Relaxed structures from a DFT study of an adatom of O on free-standing monolayer GaSe

They can include metastable forms and reference structures, such as a clean host or a free molecule. Learned potentials proposed many of the starting structures, and made any amorphous part.

A slab (Ga72OSe72, charge +2), relaxed in r2SCAN+rVV10:
145
Lattice="22.5035 0 0 -11.2517 19.4886 0 0 0 21" pbc="T T F"
Se 3.753 2.224 7.949
Se 7.493 2.168 8
Se 11.236 2.163 7.997
Se 14.983 2.169 7.996
Se 18.743 2.198 8.002
Se -1.855 5.382 8.027
Se 1.88 5.41 8.028
Se 5.636 5.448 7.999
Se 9.369 5.417 7.997
Se 13.117 5.411 7.989
Se 16.874 5.421 7.988
Se -3.717 8.628 7.988
Se 0.024 8.65 8.013
Se 3.767 8.675 8.021
Se 7.512 8.687 8.018
Se 11.248 8.659 8.007
Se 15.007 8.651 7.983
Se -5.582 11.868 7.972
Se -1.844 11.892 8.002
Se 1.9 11.914 8.022
Se 5.647 11.935 8.039
Se 9.368 11.925 7.999
Se 13.152 11.888 7.954
Se -7.461 15.119 7.986
Se -3.723 15.136 8.001
Se 0.02 15.151 8.01
Se 3.772 15.168 8.044
Se -5.626 18.366 7.968
Se -1.892 18.397 8.006
Se 1.84 18.403 8.006
Se 5.581 18.402 8.003
Se 0.002 2.117 8.103
Se 7.535 15.193 8.08
Se -9.397 18.407 8.091
Se 9.352 18.437 8.09
Se 11.284 15.221 8.15
Ga 3.792 0.061 9.04
Ga 5.634 3.287 9.144
Ga 14.995 6.485 9.15
Ga -5.595 9.697 9.138
Ga 13.139 9.719 9.141
Ga -7.455 12.928 9.115
Ga 11.279 12.978 9.053
Ga -3.773 19.481 9.12
Ga 11.228 0.006 9.168
Ga 14.954 0.011 9.162
Ga 18.66 0.051 9.154
Ga 20.615 3.238 9.212
Ga 1.886 3.256 9.188
Ga 9.376 3.254 9.16
Ga 13.109 3.25 9.158
Ga 16.848 3.267 9.156
Ga 0.004 6.495 9.187
Ga 3.757 6.511 9.178
Ga 7.514 6.514 9.168
Ga 11.249 6.481 9.16
Ga 18.761 6.471 9.165
Ga -1.855 9.725 9.165
Ga 1.886 9.748 9.183
Ga 5.634 9.76 9.188
Ga 9.388 9.751 9.167
Ga -3.718 12.961 9.155
Ga 0.019 12.986 9.177
Ga 3.757 13.002 9.2
Ga 7.509 13.012 9.2
Ga -9.252 16.237 9.195
Ga -5.589 16.203 9.153
Ga -1.851 16.228 9.165
Ga 1.878 16.247 9.184
Ga 5.622 16.266 9.214
Ga 9.36 16.298 9.26
Ga 11.229 19.466 9.284
Ga 3.89 0.245 11.441
Ga 11.289 12.543 11.444
Ga 15.086 12.839 11.541
Ga 7.51 0.048 11.56
Ga 11.199 0.012 11.603
Ga 14.898 0.02 11.595
Ga 18.497 0.13 11.568
Ga 20.606 3.236 11.65
Ga 1.879 3.257 11.622
Ga 5.657 3.328 11.579
Ga 9.379 3.258 11.594
Ga 13.099 3.253 11.592
Ga 16.818 3.298 11.589
Ga 0.004 6.494 11.619
Ga 3.756 6.515 11.612
Ga 7.522 6.523 11.6
Ga 11.248 6.47 11.594
Ga 14.986 6.487 11.582
Ga 18.763 6.463 11.599
Ga -5.578 9.667 11.569
Ga -1.852 9.72 11.599
Ga 1.886 9.749 11.616
Ga 9.39 9.715 11.609
Ga 13.142 9.672 11.582
Ga 5.634 9.767 11.62
Ga -3.712 12.943 11.588
Ga 0.02 12.986 11.61
Ga 3.761 13.004 11.632
Ga 7.52 13.025 11.63
Ga -5.559 16.145 11.593
Ga -8.954 16.196 11.61
Ga -1.847 16.226 11.595
Ga 1.875 16.247 11.618
Ga 5.62 16.273 11.653
Ga 9.283 16.46 11.686
Ga 10.973 19.479 11.721
Se -5.573 11.812 12.743
Se 0.027 2.13 12.829
Se 3.808 2.242 12.783
Se 7.482 2.171 12.753
Se 11.227 2.17 12.768
Se 14.964 2.181 12.758
Se 18.673 2.234 12.79
Se -1.864 5.397 12.789
Se 1.884 5.413 12.781
Se 9.371 5.413 12.769
Se 13.118 5.413 12.762
Se 16.854 5.44 12.766
Se 5.65 5.457 12.772
Se -3.721 8.618 12.761
Se 11.263 8.645 12.765
Se 0.016 8.655 12.779
Se 3.766 8.675 12.782
Se 7.521 8.688 12.783
Se 15.015 8.652 12.752
Se -1.852 11.885 12.766
Se 1.891 11.912 12.786
Se 5.659 11.934 12.793
Se 9.426 11.946 12.809
Se 13.156 11.89 12.779
Se -7.334 14.917 12.808
Se -3.7 15.117 12.764
Se 0.01 15.154 12.778
Se 3.758 15.169 12.796
Se 7.551 15.18 12.834
Se -5.731 18.326 12.79
Se -1.953 18.399 12.765
Se 1.798 18.414 12.78
Se 5.497 18.443 12.796
O 11.943 18.181 12.882
Se 9.029 18.581 12.851
Se -8.5 18.239 12.999
Se 11.487 16.366 13.051

A slab (Ga72OSe72, charge +2), relaxed in r2SCAN+rVV10:
145
Lattice="22.5035 0 0 -11.2517 19.4886 0 0 0 21" pbc="T T F"
Se 7.478 2.172 7.947
Se 11.233 2.175 7.934
Se 14.985 2.169 7.905
Se 18.731 2.163 7.931
Se 5.623 5.402 7.946
Se 9.359 5.418 7.919
Se 13.109 5.422 7.896
Se 16.852 5.418 7.912
Se -3.753 8.666 7.912
Se 3.758 8.653 7.932
Se 11.244 8.657 7.948
Se 14.993 8.666 7.895
Se -5.61 11.901 7.883
Se -1.864 11.906 7.907
Se 1.887 11.903 7.91
Se -3.743 15.144 7.911
Se 0.012 15.143 7.916
Se 3.762 15.154 7.926
Se -1.881 18.396 7.934
Se 1.874 18.399 7.916
Se 5.618 18.407 7.9
Se 3.743 2.145 7.995
Se -1.881 5.403 7.994
Se 1.887 5.389 8.017
Se 0.014 8.661 7.969
Se 7.493 8.654 7.952
Se 5.623 11.907 7.964
Se 9.382 11.922 8.048
Se 13.128 11.916 7.98
Se -7.489 15.158 7.957
Se 7.513 15.186 8.02
Se -9.389 18.413 8.048
Se -5.638 18.397 7.958
Se 9.395 18.444 8.046
Se -0.007 2.107 8.088
Se 11.271 15.2 8.067
Ga 7.501 0 9.08
Ga 11.254 0 9.059
Ga 14.998 0.005 9.065
Ga 18.697 0.011 9.116
Ga 20.58 3.227 9.121
Ga 5.618 3.25 9.13
Ga 9.358 3.261 9.087
Ga 13.12 3.265 9.065
Ga 16.848 3.253 9.072
Ga 0.003 6.499 9.102
Ga 3.781 6.506 9.119
Ga 7.497 6.481 9.11
Ga 11.24 6.475 9.086
Ga 14.974 6.506 9.067
Ga 18.71 6.51 9.066
Ga 5.62 9.733 9.109
Ga 9.37 9.709 9.109
Ga 13.136 9.724 9.088
Ga 16.866 9.748 9.061
Ga -1.886 9.756 9.074
Ga 1.903 9.759 9.096
Ga -7.452 12.976 9.079
Ga -3.744 12.978 9.071
Ga 0.011 12.979 9.077
Ga 3.734 12.999 9.098
Ga 7.47 13.006 9.121
Ga 11.28 13.011 9.14
Ga -5.595 16.224 9.098
Ga -1.867 16.217 9.069
Ga 1.879 16.233 9.074
Ga 5.595 16.275 9.109
Ga 1.884 3.222 9.163
Ga -9.311 16.249 9.179
Ga 9.372 16.285 9.179
Ga -7.483 19.476 9.162
Ga 11.269 19.445 9.295
Ga 7.545 0 11.511
Ga 11.257 0.001 11.498
Ga 14.966 0.009 11.498
Ga 18.619 0.019 11.537
Ga 9.358 3.262 11.522
Ga 13.114 3.268 11.499
Ga 16.832 3.264 11.507
Ga 0 6.506 11.549
Ga 7.498 6.482 11.541
Ga 11.24 6.476 11.519
Ga 14.969 6.508 11.499
Ga 18.699 6.524 11.504
Ga 5.619 9.734 11.542
Ga 9.373 9.715 11.55
Ga 13.134 9.723 11.524
Ga 16.873 9.733 11.493
Ga -1.884 9.755 11.509
Ga 1.903 9.761 11.529
Ga -7.419 12.92 11.506
Ga -3.731 12.964 11.505
Ga 0.014 12.977 11.51
Ga 3.731 12.998 11.53
Ga -5.552 16.195 11.527
Ga -1.851 16.212 11.505
Ga 1.879 16.233 11.509
Ga 5.585 16.276 11.545
Ga 1.859 3.225 11.599
Ga 5.612 3.247 11.566
Ga 20.55 3.271 11.555
Ga 3.781 6.51 11.553
Ga 7.467 13.007 11.564
Ga 11.287 13.04 11.59
Ga -9.215 16.169 11.612
Ga 9.36 16.316 11.616
Ga -7.399 19.473 11.591
Ga 22.333 0.041 11.741
Se 11.243 2.168 12.641
Se -1.924 5.458 12.637
Se 9.38 11.919 12.64
Se -1.846 18.389 12.644
Se 3.746 2.148 12.749
Se 7.503 2.154 12.686
Se 14.967 2.173 12.66
Se 18.678 2.188 12.696
Se -0.087 2.275 12.738
Se 1.883 5.427 12.677
Se 5.63 5.412 12.727
Se 9.373 5.411 12.702
Se 13.117 5.417 12.681
Se 16.84 5.43 12.657
Se 11.258 8.647 12.677
Se -3.76 8.669 12.659
Se 0.003 8.679 12.651
Se 3.752 8.667 12.718
Se 7.494 8.655 12.701
Se 15.007 8.66 12.68
Se -5.578 11.858 12.693
Se -1.859 11.901 12.675
Se 1.876 11.909 12.703
Se 5.606 11.904 12.69
Se 13.164 11.901 12.66
Se -7.368 15.029 12.714
Se -3.695 15.117 12.685
Se 0.017 15.142 12.666
Se 3.737 15.155 12.695
Se 7.474 15.172 12.686
Se 11.289 15.226 12.71
Se -5.515 18.36 12.703
Se 1.858 18.404 12.653
Se 5.531 18.423 12.723
Se 9.156 18.448 12.78
Se -8.821 18.109 13.07
O -10.433 18.796 13.117

A slab (Ga72OSe72), relaxed in r2SCAN+rVV10:
145
Lattice="22.5035 0 0 -11.2517 19.4886 0 0 0 21" pbc="T T F"
Se 7.481 2.172 7.92
Se 11.234 2.172 7.89
Se 14.988 2.173 7.887
Se 18.741 2.174 7.909
Se -1.874 5.411 7.906
Se 5.615 5.401 7.944
Se 9.361 5.42 7.911
Se 13.109 5.424 7.889
Se 16.865 5.423 7.888
Se 0.01 8.647 7.914
Se -3.747 8.661 7.882
Se 3.756 8.65 7.925
Se 7.5 8.664 7.928
Se 11.239 8.673 7.912
Se 14.988 8.674 7.891
Se -5.618 11.907 7.881
Se -1.862 11.901 7.893
Se 1.89 11.902 7.905
Se 5.639 11.913 7.924
Se 9.384 11.928 7.944
Se 13.112 11.925 7.921
Se -7.498 15.16 7.94
Se -3.739 15.151 7.896
Se 0.013 15.151 7.893
Se 3.769 15.158 7.914
Se -5.628 18.403 7.941
Se -1.871 18.401 7.882
Se 1.875 18.404 7.881
Se 5.626 18.407 7.903
Se -0.011 2.123 8.049
Se 3.733 2.149 7.979
Se 1.872 5.389 7.951
Se 7.523 15.175 7.951
Se 11.26 15.185 7.982
Se -9.389 18.413 8.048
Se 9.405 18.438 8.048
Ga 11.254 0.002 9.041
Ga 14.993 0.006 9.047
Ga 13.112 3.257 9.046
Ga 14.988 6.505 9.046
Ga 18.744 6.499 9.048
Ga -5.625 9.74 9.041
Ga -3.741 12.981 9.05
Ga -1.861 16.238 9.049
Ga 7.523 0 9.06
Ga 18.714 0.027 9.1
Ga 5.614 3.24 9.114
Ga 9.366 3.252 9.066
Ga 16.859 3.26 9.054
Ga 20.588 3.267 9.103
Ga -0.007 6.486 9.088
Ga 3.744 6.491 9.099
Ga 7.493 6.497 9.087
Ga 11.241 6.503 9.064
Ga -1.873 9.735 9.054
Ga 1.88 9.739 9.074
Ga 5.625 9.746 9.085
Ga 9.373 9.753 9.087
Ga 13.119 9.752 9.067
Ga -7.489 12.972 9.06
Ga 0.011 12.986 9.055
Ga 3.758 12.992 9.073
Ga 7.503 13.003 9.1
Ga 11.255 13.009 9.116
Ga -9.354 16.225 9.148
Ga -5.603 16.226 9.076
Ga 1.884 16.244 9.053
Ga 5.631 16.253 9.086
Ga -7.479 19.481 9.146
Ga 1.868 3.244 9.15
Ga 9.377 16.251 9.152
Ga -11.232 19.476 9.281
Ga 7.574 0 11.486
Ga 11.262 0.003 11.472
Ga 14.967 0.009 11.478
Ga 18.644 0.033 11.522
Ga 5.605 3.231 11.548
Ga 9.366 3.253 11.498
Ga 13.107 3.26 11.477
Ga 16.842 3.27 11.486
Ga 20.55 3.32 11.525
Ga -0.013 6.495 11.521
Ga 3.743 6.495 11.53
Ga 7.493 6.496 11.519
Ga 11.24 6.503 11.495
Ga 14.983 6.508 11.477
Ga 18.73 6.519 11.48
Ga -1.872 9.736 11.486
Ga 1.879 9.742 11.505
Ga 5.624 9.747 11.516
Ga 16.883 9.731 11.472
Ga 9.375 9.755 11.519
Ga 13.118 9.751 11.499
Ga -7.461 12.924 11.486
Ga -3.729 12.969 11.482
Ga 0.014 12.985 11.486
Ga 3.755 12.991 11.505
Ga 7.499 13.002 11.531
Ga 11.259 13.025 11.55
Ga -5.559 16.2 11.504
Ga -1.844 16.234 11.482
Ga 1.884 16.243 11.485
Ga 5.621 16.254 11.52
Ga 1.841 3.247 11.577
Ga -9.284 16.147 11.577
Ga 9.362 16.275 11.579
Ga -7.382 19.467 11.574
Ga 22.347 0.084 11.73
Se 11.244 2.165 12.641
Se 14.97 2.176 12.638
Se 13.116 5.42 12.644
Se 16.852 5.436 12.639
Se -3.757 8.669 12.646
Se 15 8.668 12.641
Se -1.857 11.897 12.645
Se 0.02 15.149 12.644
Se 1.861 18.408 12.644
Se 3.73 2.141 12.731
Se 7.508 2.153 12.671
Se 18.689 2.202 12.68
Se -0.107 2.311 12.736
Se 1.868 5.43 12.702
Se 5.621 5.409 12.688
Se 9.374 5.414 12.665
Se -1.923 5.473 12.681
Se -0.001 8.667 12.661
Se 3.75 8.666 12.678
Se 7.5 8.665 12.676
Se 11.251 8.664 12.665
Se -5.591 11.872 12.652
Se 1.88 11.908 12.66
Se 5.623 11.91 12.678
Se 9.38 11.92 12.688
Se 13.143 11.91 12.671
Se -7.391 15.05 12.68
Se -3.694 15.125 12.656
Se 3.745 15.157 12.66
Se 7.484 15.158 12.701
Se 11.268 15.196 12.732
Se -5.488 18.365 12.678
Se -1.83 18.395 12.652
Se 5.544 18.418 12.68
Se 9.185 18.43 12.736
Se -8.828 18.093 13.02
O -10.362 18.936 13.119

A slab (Ga72OSe72, charge +1, net moment 1 μB), relaxed in r2SCAN+rVV10:
145
Lattice="22.5035 0 0 -11.2517 19.4886 0 0 0 21" pbc="T T F"
Se 18.742 2.186 7.419
Se 7.483 15.139 7.431
Se 11.264 15.139 7.42
Se 5.6 18.4 7.43
Se -0.007 2.182 7.493
Se 3.754 2.168 7.489
Se 7.502 2.163 7.46
Se 11.247 2.163 7.46
Se 14.997 2.166 7.467
Se -1.879 5.419 7.462
Se 1.875 5.423 7.463
Se 5.624 5.416 7.46
Se 9.372 5.411 7.464
Se 13.124 5.413 7.465
Se 16.874 5.42 7.46
Se -3.751 8.663 7.46
Se -0.002 8.662 7.464
Se 3.747 8.66 7.46
Se 7.496 8.658 7.461
Se 11.25 8.659 7.465
Se 15.003 8.662 7.462
Se -5.625 11.908 7.46
Se -1.877 11.909 7.464
Se 1.872 11.907 7.462
Se 5.618 11.9 7.455
Se 9.374 11.905 7.467
Se 13.13 11.904 7.46
Se -7.498 15.152 7.462
Se -3.751 15.156 7.464
Se -0.004 15.156 7.462
Se 3.746 15.155 7.461
Se -9.366 18.391 7.493
Se -5.618 18.401 7.463
Se -1.879 18.404 7.46
Se 1.863 18.404 7.454
Se 9.35 18.391 7.487
Ga 7.51 0.002 8.626
Ga 11.245 -0.001 8.622
Ga 18.696 0.029 8.566
Ga 9.376 3.247 8.624
Ga 13.116 3.248 8.62
Ga 1.887 3.274 8.625
Ga 5.646 3.26 8.626
Ga 16.871 3.258 8.614
Ga 20.592 3.264 8.619
Ga -3.757 6.505 8.622
Ga -0.004 6.503 8.626
Ga 3.756 6.503 8.626
Ga 7.5 6.496 8.624
Ga 11.246 6.493 8.62
Ga 14.998 6.5 8.62
Ga -5.625 9.745 8.623
Ga -1.878 9.746 8.624
Ga 1.874 9.744 8.625
Ga 5.621 9.739 8.622
Ga 9.371 9.735 8.62
Ga 13.127 9.739 8.62
Ga -7.497 12.982 8.622
Ga -3.751 12.99 8.624
Ga -0.002 12.991 8.623
Ga 3.747 12.986 8.62
Ga 7.488 12.978 8.614
Ga 11.257 12.982 8.615
Ga -5.621 16.234 8.626
Ga -1.876 16.24 8.625
Ga 1.868 16.241 8.62
Ga 5.622 16.239 8.606
Ga 9.374 16.179 8.568
Ga 13.123 16.201 8.619
Ga -7.473 19.486 8.625
Ga 3.732 19.484 8.614
Ga 11.243 19.484 8.559
Ga 0.138 0.079 11.005
Ga 18.585 0.113 10.993
Ga 7.486 12.972 11.049
Ga 9.39 16.04 10.995
Ga 5.629 16.243 11.039
Ga 3.725 19.486 11.049
Ga 7.514 0.002 11.058
Ga 11.245 0 11.054
Ga 9.377 3.248 11.056
Ga 13.116 3.249 11.052
Ga 1.893 3.284 11.061
Ga 5.65 3.262 11.058
Ga 16.867 3.267 11.052
Ga 20.601 3.259 11.051
Ga -3.756 6.504 11.054
Ga -0.003 6.504 11.058
Ga 3.759 6.506 11.058
Ga 7.501 6.497 11.056
Ga 11.246 6.493 11.054
Ga 14.996 6.501 11.053
Ga -5.625 9.745 11.056
Ga -1.877 9.746 11.056
Ga 1.875 9.745 11.057
Ga 5.622 9.739 11.054
Ga 9.371 9.734 11.052
Ga 13.128 9.736 11.053
Ga -7.497 12.984 11.054
Ga -3.75 12.99 11.056
Ga -0.001 12.992 11.056
Ga 3.749 12.989 11.051
Ga 11.263 12.973 11.052
Ga -5.621 16.234 11.058
Ga -1.874 16.24 11.057
Ga 1.871 16.241 11.051
Ga 13.123 16.212 11.051
Ga -7.461 19.486 11.061
Se 9.34 18.387 11.908
Se -0.003 2.178 12.196
Se 3.756 2.169 12.194
Se 7.506 2.164 12.223
Se 11.25 2.163 12.216
Se 14.999 2.165 12.2
Se 18.738 2.182 12.246
Se -1.879 5.412 12.216
Se 1.876 5.428 12.224
Se 5.627 5.418 12.224
Se 9.374 5.412 12.215
Se 13.124 5.413 12.208
Se 16.872 5.421 12.214
Se -3.751 8.662 12.218
Se -0.002 8.663 12.218
Se 3.749 8.664 12.221
Se 7.498 8.661 12.216
Se 11.25 8.659 12.208
Se 15.002 8.661 12.213
Se -5.626 11.909 12.218
Se -1.875 11.91 12.216
Se 1.876 11.912 12.215
Se 5.62 11.903 12.218
Se 9.375 11.907 12.2
Se 13.131 11.901 12.214
Se 7.493 15.145 12.221
Se 11.26 15.136 12.246
Se -7.504 15.155 12.216
Se -3.75 15.155 12.218
Se 0.002 15.157 12.215
Se 3.76 15.163 12.202
Se -9.367 18.397 12.196
Se -5.612 18.4 12.223
Se -1.874 18.404 12.221
Se 1.867 18.404 12.217
Se 5.611 18.407 12.221
O 9.43 18.444 13.581

A slab (Ga72OSe72, charge +1, net moment 1 μB), relaxed in r2SCAN+rVV10:
145
Lattice="22.5035 0 0 -11.2517 19.4886 0 0 0 21" pbc="T T F"
Se 7.487 2.164 7.936
Se 11.234 2.169 7.893
Se 14.982 2.177 7.917
Se 18.742 2.179 7.94
Se -1.879 5.417 7.902
Se 9.367 5.415 7.925
Se 13.109 5.424 7.895
Se 16.863 5.429 7.9
Se 0.004 8.648 7.927
Se -3.75 8.664 7.89
Se 7.501 8.662 7.946
Se 11.241 8.669 7.92
Se 14.988 8.672 7.903
Se -5.619 11.908 7.896
Se -1.863 11.901 7.902
Se 1.886 11.902 7.911
Se 5.636 11.909 7.924
Se 9.382 11.92 7.944
Se 13.113 11.921 7.931
Se -3.737 15.148 7.904
Se 0.011 15.146 7.9
Se 3.762 15.147 7.928
Se -7.499 15.161 7.948
Se -5.622 18.396 7.943
Se -1.866 18.395 7.883
Se 1.869 18.398 7.901
Se -0.015 2.125 8.042
Se 3.729 2.134 8.007
Se 1.864 5.384 7.981
Se 5.616 5.394 7.99
Se 3.752 8.653 7.954
Se 7.523 15.162 7.969
Se 11.261 15.174 7.979
Se -9.387 18.409 8.043
Se 5.628 18.402 7.963
Se 9.418 18.432 8.074
Ga 11.244 0.003 9.052
Ga 14.975 0.01 9.058
Ga 18.735 0.029 9.108
Ga 5.619 3.217 9.125
Ga 9.373 3.247 9.077
Ga 13.095 3.265 9.059
Ga 16.854 3.275 9.064
Ga 20.601 3.283 9.106
Ga -3.759 6.507 9.058
Ga -0.024 6.492 9.097
Ga 3.736 6.493 9.108
Ga 7.509 6.498 9.097
Ga 11.247 6.504 9.076
Ga 14.982 6.507 9.059
Ga -5.626 9.741 9.053
Ga -1.88 9.739 9.066
Ga 1.867 9.748 9.085
Ga 13.119 9.749 9.077
Ga 5.63 9.753 9.095
Ga 9.381 9.752 9.096
Ga -7.49 12.975 9.068
Ga -3.739 12.981 9.06
Ga 0.008 12.984 9.068
Ga 3.755 12.977 9.086
Ga 7.504 12.981 9.108
Ga 11.252 12.999 9.118
Ga -9.358 16.222 9.149
Ga -5.599 16.222 9.083
Ga -1.861 16.235 9.059
Ga 1.874 16.232 9.066
Ga 5.627 16.224 9.095
Ga -3.722 19.474 9.065
Ga 1.859 3.231 9.161
Ga 9.387 16.233 9.153
Ga -7.473 19.454 9.156
Ga -11.21 19.484 9.284
Ga 11.257 0.003 11.484
Ga 14.953 0.012 11.493
Ga 18.675 0.033 11.54
Ga 9.373 3.248 11.51
Ga 13.09 3.268 11.491
Ga 16.837 3.284 11.499
Ga 20.557 3.344 11.528
Ga -0.029 6.501 11.532
Ga 3.734 6.496 11.545
Ga 7.507 6.494 11.533
Ga 11.246 6.504 11.508
Ga 14.977 6.51 11.49
Ga 18.727 6.53 11.49
Ga -1.88 9.74 11.498
Ga 13.118 9.749 11.51
Ga 16.88 9.735 11.485
Ga 1.866 9.75 11.518
Ga 5.629 9.753 11.529
Ga 9.382 9.752 11.529
Ga -7.466 12.934 11.496
Ga -3.727 12.969 11.493
Ga 0.011 12.982 11.499
Ga 3.753 12.976 11.517
Ga 7.5 12.98 11.539
Ga -5.554 16.198 11.511
Ga -1.844 16.23 11.493
Ga 1.875 16.232 11.498
Ga 5.618 16.224 11.533
Ga -3.664 19.475 11.492
Ga 1.828 3.23 11.591
Ga 5.602 3.201 11.564
Ga 11.254 13.009 11.553
Ga -9.305 16.148 11.578
Ga 9.373 16.254 11.583
Ga -7.367 19.421 11.586
Ga 22.375 0.11 11.731
Se 14.966 2.181 12.634
Se 5.555 18.412 12.645
Se 3.719 2.112 12.724
Se 7.514 2.142 12.674
Se 11.244 2.161 12.662
Se 18.695 2.208 12.666
Se 1.859 5.423 12.693
Se 5.619 5.397 12.665
Se 9.38 5.409 12.675
Se 13.115 5.421 12.665
Se 16.852 5.442 12.65
Se -1.932 5.482 12.701
Se -3.762 8.674 12.661
Se -0.007 8.668 12.672
Se 3.747 8.668 12.672
Se 7.501 8.661 12.68
Se 11.252 8.662 12.679
Se 14.999 8.668 12.653
Se -5.596 11.879 12.659
Se -1.859 11.897 12.66
Se 1.877 11.908 12.68
Se 5.622 11.907 12.699
Se 9.379 11.911 12.703
Se 13.141 11.91 12.677
Se -7.402 15.067 12.685
Se -3.693 15.123 12.667
Se 0.016 15.145 12.662
Se 3.741 15.147 12.67
Se 7.489 15.145 12.698
Se 11.263 15.176 12.738
Se -5.464 18.358 12.691
Se -1.822 18.39 12.669
Se 1.86 18.402 12.651
Se 9.223 18.419 12.724
Se -0.126 2.325 12.755
Se -8.834 18.076 13.036
O -10.286 19.054 13.117

A slab (Ga72OSe72, charge -1, net moment 1 μB), relaxed in r2SCAN+rVV10:
145
Lattice="22.5035 0 0 -11.2517 19.4886 0 0 0 21" pbc="T T F"
Se 11.234 2.17 7.834
Se 14.994 2.171 7.835
Se 13.114 5.42 7.836
Se 16.874 5.419 7.837
Se -3.739 8.654 7.834
Se 14.994 8.668 7.839
Se -5.614 11.902 7.827
Se -1.861 11.9 7.844
Se -3.74 15.143 7.834
Se 0.012 15.152 7.836
Se -5.614 18.38 7.83
Se -1.877 18.401 7.821
Se 1.868 18.406 7.828
Se 5.618 18.406 7.838
Se 3.725 2.162 7.908
Se 7.473 2.172 7.857
Se 18.758 2.177 7.852
Se -1.862 5.403 7.868
Se 1.877 5.394 7.91
Se 5.617 5.41 7.891
Se 9.363 5.419 7.852
Se 0.013 8.651 7.865
Se 3.758 8.659 7.873
Se 7.504 8.673 7.87
Se 11.243 8.671 7.856
Se 1.89 11.906 7.855
Se 5.642 11.917 7.87
Se 9.391 11.935 7.887
Se 13.115 11.92 7.862
Se -7.511 15.163 7.912
Se 3.767 15.16 7.857
Se 7.526 15.171 7.891
Se 9.388 18.42 7.942
Se 0.014 2.13 7.99
Se 11.286 15.196 7.967
Se -9.393 18.414 7.971
Ga 14.993 0 8.99
Ga 18.73 0.014 9.023
Ga 9.355 3.246 9.004
Ga 13.113 3.249 8.99
Ga 16.875 3.251 8.998
Ga -3.746 6.49 9.001
Ga 0.004 6.489 9.042
Ga 3.746 6.497 9.049
Ga 7.495 6.502 9.028
Ga 11.241 6.5 9.005
Ga 14.995 6.499 8.993
Ga -5.618 9.737 8.987
Ga -1.868 9.737 9.005
Ga 1.883 9.743 9.023
Ga 5.629 9.752 9.03
Ga 9.378 9.762 9.029
Ga 13.123 9.753 9.01
Ga -7.488 12.971 9.005
Ga -3.742 12.986 8.997
Ga 0.01 12.991 9.002
Ga 3.76 12.997 9.018
Ga 7.509 13.008 9.043
Ga -5.601 16.24 9.016
Ga -1.87 16.24 8.988
Ga 1.882 16.245 8.997
Ga 5.638 16.255 9.024
Ga -3.761 19.476 8.99
Ga -0.013 19.486 8.986
Ga 1.884 3.232 9.117
Ga 5.6 3.233 9.055
Ga 20.621 3.245 9.058
Ga 11.265 13.013 9.068
Ga -9.339 16.279 9.149
Ga 9.379 16.266 9.094
Ga -7.47 19.478 9.107
Ga -11.235 19.468 9.229
Ga 11.227 -0.001 11.416
Ga 14.966 0.003 11.421
Ga 18.68 0.019 11.444
Ga 9.353 3.245 11.435
Ga 13.107 3.25 11.42
Ga 16.861 3.258 11.43
Ga -3.755 6.501 11.432
Ga 11.239 6.498 11.436
Ga 14.99 6.499 11.423
Ga -5.608 9.719 11.417
Ga -1.87 9.744 11.436
Ga 13.12 9.75 11.442
Ga 15.05 12.904 11.427
Ga -3.738 12.986 11.429
Ga 0.01 12.996 11.433
Ga 3.757 13.001 11.449
Ga -5.585 16.248 11.447
Ga -1.863 16.243 11.421
Ga 1.878 16.248 11.428
Ga -3.779 19.478 11.418
Ga 3.494 0.028 11.533
Ga 5.595 3.236 11.49
Ga 1.871 3.259 11.548
Ga 20.599 3.277 11.484
Ga -0.004 6.503 11.474
Ga 3.75 6.51 11.479
Ga 7.494 6.509 11.458
Ga 1.881 9.751 11.455
Ga 5.631 9.759 11.461
Ga 9.378 9.766 11.461
Ga 7.509 13.014 11.474
Ga 11.263 13.032 11.499
Ga 5.63 16.259 11.459
Ga 9.378 16.31 11.523
Ga -9.245 16.174 11.595
Ga 0.045 0.049 11.681
Se 7.501 2.151 12.601
Se 11.238 2.165 12.58
Se 14.977 2.173 12.577
Se 18.706 2.188 12.614
Se 5.633 5.43 12.625
Se 9.374 5.412 12.6
Se 13.118 5.414 12.584
Se 16.86 5.427 12.584
Se -1.904 5.454 12.626
Se -3.746 8.657 12.593
Se 0 8.681 12.612
Se 3.757 8.685 12.624
Se 7.507 8.677 12.618
Se 11.252 8.66 12.603
Se 15.005 8.661 12.581
Se -5.581 11.853 12.597
Se -1.862 11.909 12.589
Se 1.879 11.92 12.604
Se 5.627 11.923 12.619
Se 9.382 11.922 12.634
Se 13.146 11.899 12.618
Se -7.36 15.005 12.625
Se -3.71 15.144 12.592
Se 0.01 15.161 12.585
Se 3.746 15.167 12.599
Se 7.492 15.169 12.637
Se -5.63 18.411 12.568
Se -1.884 18.405 12.577
Se 1.845 18.413 12.582
Se 5.554 18.422 12.609
Se 9.221 18.46 12.646
Se 3.753 2.205 12.712
Se -0.055 2.282 12.7
Se 1.874 5.465 12.656
Se 11.267 15.189 12.67
Se -8.858 17.997 13.179
O -10.495 18.665 13.169
